Relaxed point defects in SrO2 (I4/mmm)

Each is one defect in a periodic cell, named by the atoms that it adds and removes. Nearby atoms may have rearranged, and its site needn't be the most stable one. Unless it was free, the lattice is the bulk crystal's, which may come from another functional.

Rb in place of one Sr atom (O32RbSr15, charge -1), relaxed in r2SCAN:
48
Lattice="0 -7.0757 -6.6746 -7.0757 0 -6.6746 7.0757 0 -6.6746" pbc="T T T"
O 0.011 -7.057 -17.369
O 3.54 -7.06 -15.945
O -3.555 -7.049 -15.945
O 0.03 -3.559 -15.945
O -1.749 -5.306 -14.104
O 1.772 -5.322 -14.101
Sr -3.58 -7.073 -13.354
Sr 0.001 -7.075 -13.355
Sr 0.001 -3.494 -13.359
O -1.766 -5.324 -12.607
O 1.761 -5.306 -12.604
O -5.207 -5.199 -12.603
O 5.208 -5.199 -12.605
O -1.863 -1.881 -12.603
O 1.882 -1.871 -12.602
O -0.012 -7.043 -10.833
O -3.551 -3.569 -10.762
O 3.526 -3.556 -10.765
O -0.029 -3.502 -10.765
Sr -5.304 -5.309 -10.019
Sr -1.765 -5.307 -10.009
Sr 1.772 -5.311 -10.026
Sr 5.309 -5.307 -10.016
Sr -1.764 -1.766 -10.005
Sr 1.77 -1.77 -10.018
O 0.037 -3.575 -9.271
O -3.522 -3.508 -9.269
O 3.554 -3.52 -9.272
O -0.006 -0.025 -9.203
O -1.875 -5.207 -7.43
O 1.881 -5.21 -7.429
O -5.202 -1.879 -7.428
O 5.201 -1.867 -7.429
O -1.767 -1.761 -7.427
O 1.761 -1.759 -7.424
Rb 0.001 -7.072 -6.682
Sr 0.007 -3.586 -6.684
Sr -3.537 -3.536 -6.679
Sr 3.54 -3.538 -6.68
Sr 3.588 -0.005 -6.678
O -1.753 -1.767 -5.931
O 1.763 -1.758 -5.926
O -0.023 -3.517 -4.091
O -3.54 -0.017 -4.092
O 3.559 -0.029 -4.09
Sr -1.767 -1.766 -3.336
Sr 1.772 -1.772 -3.344
O 0.015 -0.025 -2.668

One interstitial H atom (HO32Sr16, net moment 1 μB), relaxed in r2SCAN with the lattice free:
49
Lattice="-7.1105 0.0001 6.6717 -0.0005 -7.1102 6.6711 7.1094 0 6.6706" pbc="T T T"
H 0.01 -1.764 1.667
Sr -1.789 -1.777 3.348
Sr 1.797 -1.777 3.353
O 0.004 -3.478 4.075
O 0.005 -0.073 4.075
O -3.536 -0.015 4.088
O 3.543 -0.015 4.088
O -1.791 -1.776 5.926
O 1.793 -1.775 5.926
Sr 0.002 -7.093 6.668
Sr -3.532 -3.567 6.663
Sr 0.001 -3.556 6.674
Sr 3.535 -3.567 6.664
O -1.787 -5.324 7.414
O 1.79 -5.325 7.414
O -5.124 -1.777 7.396
O -1.74 -1.776 7.414
O 1.745 -1.776 7.413
O 5.128 -1.778 7.395
O -0.001 -6.905 9.291
O -3.548 -3.565 9.272
O 3.55 -3.565 9.271
O 0.001 -3.518 9.27
O 0.001 -0.037 9.271
Sr -5.319 -5.352 10.022
Sr 5.321 -5.353 10.022
Sr -1.789 -5.31 10.024
Sr 1.791 -5.311 10.023
Sr -1.776 -1.777 10.011
Sr 1.781 -1.777 10.011
O 0.002 -3.569 10.758
O -3.568 -3.54 10.76
O 3.574 -3.539 10.759
O -5.347 -5.347 12.598
O -1.76 -5.312 12.598
O 1.762 -5.312 12.598
O 5.348 -5.348 12.597
O -1.702 -1.775 12.612
O 1.702 -1.775 12.612
Sr -3.533 -7.095 13.335
Sr 0.001 -7.105 13.345
Sr 3.535 -7.095 13.336
Sr 0.001 -3.564 13.348
O -1.788 -5.339 14.086
O 1.79 -5.338 14.086
O -3.55 -7.098 15.943
O 3.55 -7.097 15.943
O -0.001 -3.761 15.962
O 0.001 -7.092 17.429

One interstitial H atom (HO32Sr16, charge +1), loosely relaxed in r2SCAN:
49
Lattice="0 -7.0757 -6.6746 -7.0757 0 -6.6746 7.0757 0 -6.6746" pbc="T T T"
O -0.101 -6.928 -17.636
O 3.534 -7.066 -15.925
O -3.666 -7.018 -15.919
O -0.036 -3.578 -15.916
O -1.741 -5.323 -14.086
O 1.722 -5.317 -14.092
Sr -3.523 -7.053 -13.32
Sr 0.012 -7.056 -13.284
Sr 3.561 -7.043 -13.33
Sr -3.522 -3.502 -13.321
Sr 0.032 -3.506 -13.309
Sr 3.539 -3.54 -13.316
O 5.395 -5.363 -12.636
O -5.304 -5.312 -12.622
O 1.811 -5.292 -12.598
O -1.756 -5.246 -12.594
O 1.692 -1.686 -12.6
O -1.646 -1.566 -12.434
H -0.724 -0.492 -11.439
O 0.025 -7.019 -10.791
O -3.544 -3.599 -10.742
O 3.547 -3.569 -10.74
O -0.033 -3.4 -10.726
Sr 1.756 -5.292 -10.05
Sr -5.312 -5.296 -10.015
Sr -1.789 -5.342 -10.028
Sr 1.813 -1.821 -9.994
Sr 5.235 -5.266 -9.934
Sr -1.908 -1.944 -9.815
O -0.109 -0.176 -9.506
O -0.01 -3.674 -9.253
O -3.662 -3.582 -9.248
O 3.548 -3.484 -9.244
O -1.803 -5.232 -7.451
O 1.844 -5.212 -7.441
O -5.219 -1.785 -7.414
O -1.716 -1.732 -7.399
O 1.757 -1.713 -7.437
O 5.378 -1.725 -7.26
Sr 0.099 -6.991 -6.958
Sr 0.017 -3.524 -6.64
O -1.797 -1.775 -5.916
O 1.791 -1.761 -5.942
O -0.001 -3.511 -4.065
O -3.575 -0.04 -4.072
O 3.689 -0.103 -4.036
Sr -1.776 -1.781 -3.366
Sr 1.754 -1.773 -3.369
O -0.034 -0.062 -2.645

One interstitial H atom (HO32Sr16, charge -1), loosely relaxed in r2SCAN:
49
Lattice="0 -7.0757 -6.6746 -7.0757 0 -6.6746 7.0757 0 -6.6746" pbc="T T T"
O 0.15 -6.629 -17.933
H 0.004 -7.018 -16.956
Sr -1.703 -5.418 -16.716
O -3.616 -7.007 -15.954
O 3.495 -7.002 -15.952
O -0.062 -3.641 -15.968
O -1.856 -5.308 -14.107
O 1.77 -5.264 -14.104
Sr -3.579 -7.053 -13.355
Sr 3.51 -7.053 -13.355
Sr -0.009 -3.575 -13.353
Sr 3.473 -3.523 -13.36
O 5.122 -5.178 -12.656
O -5.035 -5.12 -12.691
O 1.715 -5.372 -12.609
O -1.732 -5.277 -12.614
O 1.707 -1.849 -12.636
O -1.829 -1.736 -12.644
O 0.028 -6.99 -10.796
O -3.506 -3.612 -10.766
O 0.017 -3.421 -10.757
O 3.655 -3.702 -10.738
Sr -5.309 -5.275 -10.085
Sr -1.79 -5.34 -10.039
Sr 1.774 -5.264 -10.041
Sr 5.262 -1.818 -10.036
Sr 1.681 -1.676 -9.99
Sr -1.801 -1.826 -9.891
O -0.059 -3.683 -9.282
O -3.615 -3.475 -9.277
O 3.38 -3.393 -9.297
O -0.145 -0.285 -9.037
O -1.773 -5.371 -7.458
O -5.274 -1.752 -7.456
O 5.363 -1.816 -7.466
O 1.659 -5.382 -7.442
O 1.85 -1.8 -7.404
O -1.757 -1.974 -7.341
Sr 3.597 -3.472 -6.735
Sr -0.044 -0.059 -6.721
Sr 0.017 -3.627 -6.616
O 1.717 -1.784 -5.915
O -1.914 -1.679 -5.886
O 0.028 -3.403 -4.092
O -3.528 -0.079 -4.09
O 3.606 -0.115 -4.084
Sr 1.764 -1.748 -3.388
O -0.049 -0.092 -2.638
Sr -0.039 -0.062 -0.148

One interstitial He atom (HeO32Sr16), relaxed in r2SCAN with the lattice free:
49
Lattice="-7.1361 0 6.6498 0 -7.1344 6.6498 7.1361 0 6.6498" pbc="T T T"
O 0 -3.445 4.011
O 0 -0.122 4.011
O -3.563 -0.033 4.06
O 3.563 -0.033 4.06
O -1.819 -1.784 5.881
O 1.819 -1.784 5.881
Sr 0 -7.056 6.579
Sr 0 -3.553 6.619
Sr 0 -0.014 6.619
O -1.797 -5.323 7.353
O 1.797 -5.323 7.353
O -5.009 -1.784 7.379
O -1.712 -1.784 7.365
O 1.712 -1.784 7.365
O 5.009 -1.784 7.379
O 0 -6.925 9.206
O -3.544 -3.601 9.224
O 3.544 -3.601 9.224
O 0 -3.541 9.221
O 0 -0.026 9.221
Sr -1.791 -5.343 9.956
Sr 1.791 -5.343 9.956
Sr -5.316 -1.784 9.956
Sr -1.785 -1.784 9.956
Sr 1.785 -1.784 9.956
Sr 5.316 -1.784 9.956
O 0 -3.569 10.707
O -3.573 -3.534 10.709
O 3.573 -3.534 10.709
O -5.376 -5.357 12.517
O 5.376 -5.357 12.517
O -1.76 -5.345 12.517
O 1.76 -5.345 12.517
O -1.631 -1.784 12.62
O 1.631 -1.784 12.62
Sr 0 -3.645 13.229
Sr -3.546 -7.118 13.259
Sr 3.546 -7.118 13.259
Sr -3.59 -3.584 13.259
Sr 3.59 -3.584 13.259
O -1.797 -5.379 14.003
O 1.797 -5.379 14.003
He 0 -1.784 14.726
O -3.544 -7.101 15.874
O 3.544 -7.101 15.874
O 0 -3.777 15.856
Sr -1.791 -5.359 16.606
Sr 1.791 -5.359 16.606
O 0 -7.132 17.356

N in place of one O atom (NO31Sr16, charge +2, atomic moments summing to 2.4 μB), loosely relaxed in r2SCAN:
48
Lattice="0 -7.0757 -6.6746 -7.0757 0 -6.6746 7.0757 0 -6.6746" pbc="T T T"
N -0.001 -7.065 -17.379
O -0.002 -7.063 -16.091
O 3.567 -7.061 -15.949
O 0.005 -3.486 -15.948
O -1.719 -5.344 -14.124
O 1.716 -5.343 -14.12
Sr -3.539 -7.061 -13.354
Sr 3.535 -7.066 -13.354
Sr -0.004 -3.525 -13.353
Sr -0.001 -7.063 -13.263
O -5.338 -5.327 -12.613
O -1.797 -5.267 -12.64
O 1.798 -5.268 -12.632
O 5.338 -5.328 -12.61
O -1.745 -1.722 -12.611
O 1.731 -1.723 -12.608
O -3.591 -7.055 -10.755
O -0.007 -7.072 -10.769
O 3.572 -7.049 -10.757
O -3.537 -3.525 -10.762
O 0.011 -3.504 -10.759
O 3.547 -3.512 -10.757
Sr -1.755 -5.31 -10.034
Sr 1.752 -5.308 -10.027
Sr -5.22 -5.199 -10.005
Sr 5.212 -5.198 -10.01
Sr -1.859 -1.85 -10.018
Sr 1.861 -1.853 -10.011
O 0.003 -7.054 -9.284
O -3.537 -3.524 -9.27
O -0.023 -3.531 -9.276
O 3.523 -3.537 -9.264
O -3.555 -0.014 -9.277
O -1.795 -5.273 -7.414
O 1.795 -5.267 -7.427
O -5.284 -1.779 -7.412
O 5.28 -1.786 -7.425
O -1.718 -1.706 -7.445
O 1.72 -1.705 -7.448
Sr -0.002 -7.063 -6.78
Sr -3.539 -3.524 -6.676
Sr 0.001 -3.526 -6.678
Sr 3.536 -3.524 -6.677
O -1.8 -1.784 -5.957
O 1.791 -1.784 -5.964
O 0.003 -3.58 -4.081
Sr -1.754 -1.744 -3.358
Sr 1.752 -1.742 -3.36

Cs in place of one Sr atom (CsO32Sr15, charge -1), loosely relaxed in r2SCAN:
48
Lattice="0 -7.0757 -6.6746 -7.0757 0 -6.6746 7.0757 0 -6.6746" pbc="T T T"
O -0.022 -7.031 -17.333
Sr 1.753 -5.333 -16.677
O 0.052 -3.575 -15.951
O -3.528 -6.99 -15.941
O 3.587 -6.997 -15.946
O 1.797 -5.358 -14.102
O -1.714 -5.289 -14.108
Sr -0.005 -3.499 -13.363
Sr -3.577 -7.065 -13.345
O -1.787 -5.359 -12.612
O 1.72 -5.273 -12.606
O 5.153 -5.188 -12.604
O -5.191 -5.149 -12.614
O -1.876 -1.927 -12.594
O 1.933 -1.887 -12.605
O -0.029 -7.005 -10.863
O -3.613 -3.654 -10.763
O -0.056 -3.463 -10.762
O 3.466 -3.645 -10.747
Sr -1.762 -5.286 -10.025
Sr 1.76 -5.331 -10.044
Sr 5.299 -5.288 -9.998
Sr -5.294 -1.795 -10.032
Sr 1.773 -1.788 -10.008
Sr -1.752 -1.742 -9.99
O 0.057 -3.61 -9.273
O -3.457 -3.43 -9.289
O 3.622 -3.421 -9.272
O 0.032 -0.076 -9.172
O 1.93 -5.194 -7.441
O -1.885 -5.149 -7.429
O -5.186 -1.93 -7.43
O 5.155 -1.885 -7.422
O 1.715 -1.799 -7.419
O -1.802 -1.713 -7.425
Sr 0.011 -3.581 -6.691
Sr -3.538 -3.536 -6.68
Sr 3.54 -3.54 -6.679
Cs -7.072 -0.001 -6.675
Sr 0.007 -0.002 -6.682
Sr 3.578 -0.008 -6.672
O -1.706 -1.804 -5.931
O 1.797 -1.712 -5.922
O -0.048 -3.499 -4.096
O -3.582 -0.083 -4.086
O 3.532 -0.086 -4.082
Sr -1.758 -1.74 -3.354
O 0.022 -0.047 -2.702

K in place of one Sr atom (KO32Sr15, charge -1), relaxed in r2SCAN:
48
Lattice="0 -7.0757 -6.6746 -7.0757 0 -6.6746 7.0757 0 -6.6746" pbc="T T T"
O 0.011 -7.056 -17.399
O 3.521 -7.059 -15.943
O -3.537 -7.048 -15.942
O 0.031 -3.581 -15.944
O -1.752 -5.304 -14.107
O 1.776 -5.32 -14.103
Sr -3.59 -7.074 -13.353
Sr 0.003 -7.075 -13.354
Sr 0.001 -3.484 -13.356
O -1.769 -5.322 -12.608
O 1.762 -5.303 -12.606
O -5.237 -5.232 -12.605
O 5.238 -5.231 -12.606
O -1.834 -1.847 -12.606
O 1.849 -1.84 -12.604
O -0.011 -7.042 -10.806
O -3.551 -3.571 -10.761
O 3.523 -3.557 -10.763
O -0.029 -3.521 -10.762
Sr -5.306 -5.315 -10.035
Sr -1.763 -5.31 -9.996
Sr 1.769 -5.315 -10.015
Sr 5.312 -5.31 -10.032
Sr -5.307 -1.766 -10.007
Sr -1.762 -1.764 -10.022
Sr 1.767 -1.766 -10.035
Sr 5.311 -1.762 -9.999
O 0.036 -3.556 -9.268
O -3.52 -3.505 -9.268
O 3.554 -3.519 -9.269
O -0.007 -0.027 -9.228
O -1.843 -5.236 -7.43
O 1.849 -5.238 -7.429
O -5.233 -1.848 -7.428
O -1.768 -1.763 -7.429
O 1.766 -1.763 -7.427
O 5.234 -1.837 -7.43
Sr 0.005 -3.594 -6.68
Sr -3.536 -3.537 -6.677
Sr 3.541 -3.539 -6.678
Sr 3.597 -0.003 -6.675
O -1.757 -1.768 -5.932
O 1.764 -1.763 -5.929
O -0.024 -3.496 -4.088
O -3.518 -0.019 -4.09
O 3.542 -0.028 -4.089
O 0.015 -0.026 -2.635
K 0.003 0 -0.007

Na in place of one Sr atom (NaO32Sr15, charge -1), loosely relaxed in r2SCAN:
48
Lattice="0 -7.0757 -6.6746 -7.0757 0 -6.6746 7.0757 0 -6.6746" pbc="T T T"
Sr 1.735 -5.324 -16.72
O 3.444 -7.027 -15.957
O -0.066 -7.056 -15.919
O -3.573 -7.005 -15.934
O 0.076 -3.549 -15.928
O 1.859 -5.433 -14.087
O -1.682 -5.175 -14.091
Sr 0.007 -7.041 -13.363
Sr 0.007 -3.41 -13.351
Sr 3.589 -3.614 -13.315
O 1.554 -1.533 -12.694
O -1.853 -5.453 -12.631
O 5.361 -5.385 -12.628
O -5.265 -5.223 -12.593
O 1.703 -5.191 -12.617
O -1.935 -1.954 -12.605
O -0.075 -3.605 -10.769
O 3.433 -3.592 -10.756
O -3.633 -3.605 -10.74
O 0.045 -0.022 -10.744
Sr 5.312 -5.321 -10.052
Sr 1.772 -1.749 -10.059
Sr -1.78 -5.316 -10.017
Sr 1.732 -5.326 -10.015
Sr -5.294 -1.768 -9.983
Sr -1.74 -1.758 -10.036
O -0.038 -7.06 -9.281
O -3.436 -3.465 -9.263
O 0.094 -3.479 -9.286
O 3.638 -3.478 -9.279
O 1.727 -5.38 -7.404
O -1.788 -5.238 -7.441
O -5.128 -1.963 -7.406
O 1.83 -1.832 -7.445
O -1.696 -1.709 -7.41
O 5.475 -1.577 -7.346
Na -0.005 -6.965 -6.721
Sr 0.011 -3.592 -6.68
Sr 3.509 -3.601 -6.708
Sr -3.631 -0.051 -6.677
Sr 3.628 -0.045 -6.659
O 1.699 -1.706 -5.956
O -1.828 -1.844 -5.925
O -0.078 -3.531 -4.069
O -3.436 -0.068 -4.089
O 0.079 -0.034 -4.107
O 3.568 -0.036 -4.077
Sr -1.72 -1.749 -3.297

Ge in place of one O atom (GeO31Sr16), loosely relaxed in r2SCAN:
48
Lattice="0 -7.0757 -6.6746 -7.0757 0 -6.6746 7.0757 0 -6.6746" pbc="T T T"
Ge 0.353 -6.377 -17.966
Sr -1.921 -5.214 -16.374
O 0.297 -6.744 -16.192
O 0.016 -3.566 -16.212
O -1.569 -5.091 -13.988
O 1.75 -5.459 -13.854
Sr -3.593 -3.637 -13.312
Sr 3.647 -7.036 -13.163
Sr 0.175 -3.449 -13.233
O -1.819 -1.992 -12.806
O -2.126 -5.634 -12.707
O -5.574 -5.226 -12.494
O 2.053 -5.089 -12.461
O 1.017 -0.816 -11.927
O 5.754 -6.447 -11.767
O -0.13 -6.956 -10.974
O -0.023 -3.573 -10.813
O -3.529 -3.54 -10.816
O -3.651 -6.886 -10.679
O 3.577 -3.425 -10.733
O 3.324 -6.983 -10.615
Sr -1.667 -1.617 -10.326
Sr 1.688 -5.256 -10.066
Sr -1.743 -5.244 -10.03
Sr -5.199 -1.791 -9.995
Sr 1.89 -1.684 -9.764
Sr -4.92 -5.059 -9.442
O -3.195 -3.272 -9.387
O 3.349 -3.617 -9.254
O 0.04 -3.343 -9.347
O -3.368 -0.079 -9.174
O 3.753 -0.072 -9.235
O -5.285 -2.098 -7.61
O 5.06 -1.906 -7.608
O -1.848 -5.251 -7.547
O 1.682 -1.834 -7.37
O -1.819 -1.682 -7.404
O 1.62 -5.574 -7.279
Sr -0.111 -3.615 -6.863
Sr -3.425 -3.556 -6.841
Sr -0.105 -0.032 -6.729
Sr -3.881 -0.317 -6.583
O -1.762 -1.934 -5.927
O 1.743 -1.722 -5.887
O 0.176 -4.217 -4.206
Sr -1.744 -1.721 -3.513
O 0.095 -0.045 -2.859
Sr -0.291 -0.207 -0.605

Ge in place of one O atom (GeO31Sr16, charge -2), loosely relaxed in r2SCAN:
48
Lattice="0 -7.0757 -6.6746 -7.0757 0 -6.6746 7.0757 0 -6.6746" pbc="T T T"
Sr -1.815 -5.105 -16.377
O 0.266 -3.871 -15.882
O 1.955 -5.691 -14.185
O -2.018 -5.533 -13.987
Sr 0.01 -7.039 -13.464
Sr -0.002 -3.177 -13.286
O 1.669 -5.164 -12.804
O -5.057 -5.015 -12.757
O -1.524 -5.064 -12.655
O -1.35 -1.46 -11.92
O 6.437 -5.749 -11.781
O 1.346 -0.656 -11.7
Ge -0.289 -0.274 -11.178
O -3.613 -3.441 -10.857
O -3.247 -6.816 -10.843
O 3.541 -3.474 -10.756
O 3.816 -6.892 -10.706
O 0.197 -3.682 -10.724
Sr 1.819 -5.453 -10.339
Sr -5.276 -5.403 -10.326
Sr -1.715 -5.182 -10.031
Sr -5.42 -1.891 -9.963
Sr 1.737 -1.976 -9.67
O -0.038 -6.998 -9.601
Sr -2.165 -1.831 -9.629
O 3.336 -0.08 -9.467
O -3.661 -3.765 -9.408
O -0.25 -0.165 -9.39
O 3.263 -3.795 -9.302
O -0.219 -3.358 -9.31
O -3.795 -0.023 -9.304
O 5.274 -1.871 -7.783
O -1.834 -5.305 -7.558
O 1.653 -5.383 -7.48
O -5.235 -1.865 -7.533
O 1.65 -1.947 -7.296
O -1.766 -1.777 -7.29
Sr -3.628 -3.687 -6.977
Sr 3.844 -0.08 -6.756
Sr 3.678 -3.44 -6.749
Sr -0.129 -3.779 -6.576
Sr -3.803 -0.142 -6.573
O -2.045 -2.124 -5.878
O 1.996 -1.558 -5.902
O 0.086 -0.176 -4.364
O -0.171 -3.355 -3.886
Sr -1.889 -1.649 -3.458
Sr -0.068 -0.049 -0.663

Cu in place of one Sr atom (CuO32Sr15, charge -1), loosely relaxed in r2SCAN:
48
Lattice="0 -7.0757 -6.6746 -7.0757 0 -6.6746 7.0757 0 -6.6746" pbc="T T T"
Sr 1.755 -5.331 -16.704
O -0.024 -3.546 -15.944
O -1.696 -5.297 -14.109
O 1.889 -5.229 -14.12
Sr -3.639 -7.059 -13.357
Sr -0.021 -3.488 -13.351
Sr -3.543 -3.576 -13.277
Sr 3.548 -3.542 -13.334
O -5.423 -5.418 -12.685
O 5.177 -5.224 -12.663
O 1.879 -1.906 -12.658
O -1.477 -1.488 -12.702
O -1.872 -5.307 -12.619
O 1.716 -5.332 -12.634
O -3.563 -7.036 -10.768
O 3.5 -7.029 -10.761
O 0.047 -3.573 -10.751
O 3.696 -3.393 -10.807
O -3.465 -3.486 -10.723
O -0.007 -0.007 -10.748
Sr -1.702 -5.401 -10.067
Sr 1.674 -5.413 -9.966
Sr 5.293 -5.312 -10.039
Sr 1.776 -1.791 -10.042
Sr -1.738 -1.748 -10.043
O 3.411 -3.665 -9.356
O -0.119 -3.537 -9.261
O -3.512 -0.113 -9.271
O 3.556 -0.038 -9.271
O -3.59 -3.606 -9.235
O 0.033 -0.002 -9.234
O 0.03 -7.063 -8.917
O 1.968 -5.141 -7.452
O -1.935 -1.763 -7.463
O 5.118 -1.957 -7.377
O 1.699 -1.755 -7.426
O -1.363 -5.754 -7.276
O -5.741 -1.375 -7.269
Sr 0.031 -3.654 -6.698
Sr -0.027 -0.022 -6.651
Sr 3.585 -0.035 -6.676
O -1.676 -1.86 -5.988
O 1.869 -1.847 -5.941
O -0.021 -0.032 -4.246
O 0.063 -3.564 -4.092
Sr 1.69 -1.713 -3.393
Sr -1.683 -1.701 -3.316
Cu -0.093 -0.103 -0.396

Cu in place of one Sr atom (CuO32Sr15, charge +1), loosely relaxed in r2SCAN:
48
Lattice="0 -7.0757 -6.6746 -7.0757 0 -6.6746 7.0757 0 -6.6746" pbc="T T T"
O 0.01 -7.059 -17.415
Sr -1.756 -5.319 -16.7
O -3.573 -7.021 -15.946
O -0.012 -7.049 -15.903
O 3.551 -7.018 -15.94
O 0.018 -3.549 -15.943
O 1.838 -5.354 -14.107
O -1.87 -5.347 -14.102
Sr 3.559 -7.065 -13.357
Sr 0.003 -3.487 -13.405
Sr -3.527 -3.531 -13.346
O -1.319 -1.257 -12.816
O 1.313 -1.273 -12.833
O -5.187 -5.214 -12.684
O 5.171 -5.206 -12.688
O -1.697 -5.181 -12.626
O 1.725 -5.182 -12.623
O -3.511 -3.536 -10.77
O -0.013 -3.453 -10.764
O 3.486 -3.53 -10.761
Sr -1.738 -5.326 -10.104
Sr 1.746 -5.337 -10.105
Sr -5.318 -5.317 -10.044
Sr -1.739 -1.742 -9.936
Sr 1.739 -1.741 -9.936
O 0.016 -3.628 -9.266
O -3.479 -3.549 -9.271
O 3.518 -3.542 -9.261
O -1.719 -1.895 -7.412
O 1.713 -1.902 -7.412
O 5.192 -1.857 -7.355
O -5.17 -1.876 -7.343
O -1.309 -5.812 -7.193
O 1.322 -5.818 -7.219
Sr -3.539 -3.542 -6.679
Cu -7.069 -0.002 -6.676
Sr -3.552 -0.007 -6.675
Sr 0 -0.004 -6.684
Sr 0.003 -3.587 -6.624
O -1.836 -1.727 -5.928
O 1.871 -1.718 -5.935
O -0.014 -3.526 -4.088
O -3.537 -0.058 -4.087
O 3.58 -0.053 -4.092
O 0.014 -0.025 -4.132
Sr -1.754 -1.765 -3.319
Sr 1.766 -1.76 -3.334
O -0.01 -0.016 -2.62

Cu in place of one Sr atom (CuO32Sr15, charge -2, atomic moments summing to 0.9 μB), loosely relaxed in r2SCAN:
48
Lattice="0 -7.0757 -6.6746 -7.0757 0 -6.6746 7.0757 0 -6.6746" pbc="T T T"
O -0.232 -6.86 -18.096
Sr 1.536 -5.578 -16.837
O -3.47 -6.943 -15.957
O 0.08 -3.65 -15.968
O 3.528 -6.953 -15.926
O 1.976 -5.385 -14.055
O -1.741 -5.254 -14.077
Sr -3.597 -7.047 -13.388
Sr -0.027 -3.452 -13.389
Cu 7.05 -7.021 -13.274
O 1.32 -1.303 -12.925
O 5.083 -5.082 -12.737
O -1.788 -5.358 -12.579
O -5.097 -5.158 -12.595
O 1.672 -5.13 -12.6
O -1.926 -2.015 -12.579
O 3.367 -3.65 -10.783
O 0.034 -7.072 -10.75
O -0.007 -3.481 -10.734
O -3.761 -3.807 -10.56
Sr 5.359 -5.346 -10.128
Sr -1.559 -1.546 -10.098
Sr 1.742 -5.367 -10.01
Sr -1.785 -5.268 -10.035
Sr -5.259 -1.843 -10.014
Sr 1.74 -1.755 -9.813
O 3.661 -3.421 -9.329
O -3.207 -3.287 -9.254
O 0.079 -3.614 -9.241
O 0.065 -0.105 -9.042
O -5.182 -1.882 -7.511
O 1.786 -5.307 -7.395
O 1.858 -1.869 -7.362
O 5.299 -1.787 -7.376
O -1.67 -1.899 -7.314
O -1.324 -5.74 -7.234
Sr 3.565 -3.581 -6.747
Sr -3.594 -3.456 -6.661
Sr 0.021 -0.001 -6.722
Sr 0.041 -3.654 -6.619
Sr 3.67 -0.044 -6.618
O -1.965 -1.687 -5.853
O 1.768 -1.747 -5.88
O -0.105 -3.446 -4.091
O -3.556 -0.178 -4.051
O 3.481 -0.074 -4.083
Sr -1.72 -1.711 -3.293
O -0.006 -0.021 -2.549

Cu in place of one Sr atom (CuO32Sr15, atomic moments summing to 1 μB), loosely relaxed in r2SCAN:
48
Lattice="0 -7.0757 -6.6746 -7.0757 0 -6.6746 7.0757 0 -6.6746" pbc="T T T"
O 0.017 -7.064 -17.425
O -0.015 -7.054 -15.91
O -3.55 -7.01 -15.943
O 3.512 -7.008 -15.944
O 0.025 -3.584 -15.948
O -1.89 -5.383 -14.094
O 1.853 -5.372 -14.103
Sr 3.614 -7.069 -13.353
Sr 0.002 -3.425 -13.403
Sr -3.531 -3.539 -13.35
O -1.378 -1.332 -12.787
O 1.375 -1.335 -12.804
O -5.151 -5.187 -12.642
O -1.674 -5.157 -12.626
O 1.714 -5.162 -12.623
O 5.149 -5.181 -12.635
O -3.523 -3.539 -10.764
O -0.025 -3.474 -10.766
O 3.477 -3.534 -10.768
Sr -5.313 -5.318 -10.065
Sr -1.747 -5.331 -10.066
Sr 1.752 -5.332 -10.064
Sr 5.318 -5.32 -10.044
Sr -5.315 -1.759 -9.987
Sr 5.322 -1.758 -9.971
Sr -1.744 -1.745 -9.97
Sr 1.749 -1.746 -9.97
O 0.029 -3.604 -9.266
O -3.47 -3.542 -9.266
O 3.53 -3.536 -9.269
O -5.141 -1.894 -7.399
O -1.708 -1.914 -7.41
O 1.685 -1.924 -7.407
O 5.156 -1.886 -7.394
O -1.365 -5.744 -7.227
O 1.378 -5.745 -7.245
Sr -3.536 -3.535 -6.68
Cu -7.072 -0.004 -6.68
Sr -3.611 -0.005 -6.679
Sr 0.001 -0.004 -6.681
Sr 0.001 -3.646 -6.632
O -1.852 -1.704 -5.93
O 1.893 -1.692 -5.938
O -0.021 -3.495 -4.09
O -3.505 -0.07 -4.088
O 3.556 -0.07 -4.088
O 0.019 -0.021 -4.128
O -0.014 -0.011 -2.613

Cu in place of one Sr atom (CuO32Sr15, charge -3), relaxed in r2SCAN:
48
Lattice="0 -7.0757 -6.6746 -7.0757 0 -6.6746 7.0757 0 -6.6746" pbc="T T T"
Cu 0.141 -7.028 -19.276
O 0.242 -6.988 -17.421
Sr 1.707 -5.342 -16.436
O -3.597 -6.989 -15.984
O 3.479 -7.042 -15.981
O 0.139 -3.465 -15.956
O -0.178 -6.785 -15.587
O -1.858 -5.452 -13.986
O 2.131 -5.665 -13.94
Sr 3.431 -3.644 -13.423
Sr -0.261 -3.127 -13.396
Sr 0.073 -7.032 -13.284
O -5.629 -5.655 -12.759
O 1.401 -5.005 -12.797
O 5.18 -5.164 -12.654
O 1.931 -1.851 -12.652
O -1.847 -5.099 -12.531
O -1.137 -1.191 -12.32
O 3.243 -3.791 -10.964
O -3.775 -3.688 -10.811
O -0.156 -3.633 -10.732
Sr 1.66 -5.361 -10.077
Sr 5.301 -5.325 -10.089
Sr 1.848 -1.791 -10.095
Sr -1.831 -5.315 -10.041
Sr -5.268 -1.761 -10.032
Sr 5.328 -1.813 -9.983
Sr -1.569 -1.592 -9.947
O 3.589 -3.56 -9.514
O -3.378 -3.392 -9.392
O -0.097 -7.07 -9.303
O 0.163 -3.42 -9.279
O 4.846 -2.251 -7.768
O -1.745 -5.277 -7.468
O 1.804 -5.299 -7.505
O -5.276 -1.841 -7.468
O -1.916 -1.929 -7.426
O 1.557 -1.919 -7.416
Sr 4.03 -0.253 -6.764
Sr -0.076 -3.651 -6.715
Sr 3.402 -3.636 -6.702
Sr -3.615 -0.077 -6.739
O -1.705 -1.735 -5.954
O 1.969 -1.673 -5.989
O -0.017 -3.612 -4.095
O 0.036 -0.075 -4.131
O 3.55 -0.078 -4.126
O -3.45 -0.046 -4.124
